Relaxed surfaces of KSbO3 (R-3)

Miller indices refer to the conventional cell with roughly a = 5.4 Å, c = 18.2 Å. A slab's termination, or an adsorbate's site, needn't be the most stable one. Unless it was free, the lattice is the bulk crystal's, which may come from another functional.

A (0001) slab (8 K, 24 O and 8 Sb atoms), relaxed in r2SCAN+rVV10 with the first 12 atoms held:
40
Lattice="5.3878 0 0 -2.6939 4.666 0 0 0 38.8581" pbc="T T F"
Sb 2.694 1.555 16.354
Sb 0 0 16.458
O 1.645 0.308 17.546
O 4.298 1.271 17.546
O 2.138 3.087 17.546
K 0 3.111 18.987
K 2.694 1.555 19.871
O 0.556 1.579 21.312
O -1.604 3.395 21.312
O 1.049 4.358 21.312
Sb 0 0 22.4
Sb 0 3.111 22.504
K 0 0 7.929
O 3.24 0.01 9.218
O 1.083 1.855 9.218
O 3.759 2.8 9.218
Sb 0 3.111 10.326
Sb 2.694 1.555 10.379
O -1.055 1.855 11.491
O 1.614 2.825 11.491
O -0.56 4.652 11.491
K 0 0 12.94
K 0 3.111 13.827
O 3.784 0.286 15.269
O 1.049 1.246 15.269
O 3.248 3.134 15.269
O -0.555 1.532 23.589
O 1.644 3.42 23.589
O -1.09 4.38 23.589
K 2.694 1.555 25.031
K 0 0 25.918
O 3.254 0.014 27.367
O 1.079 1.841 27.367
O 3.749 2.811 27.367
Sb 2.694 1.555 28.533
Sb 0 3.111 28.479
O -1.065 1.866 29.64
O 1.611 2.811 29.64
O -0.546 4.656 29.64
K 0 0 30.929
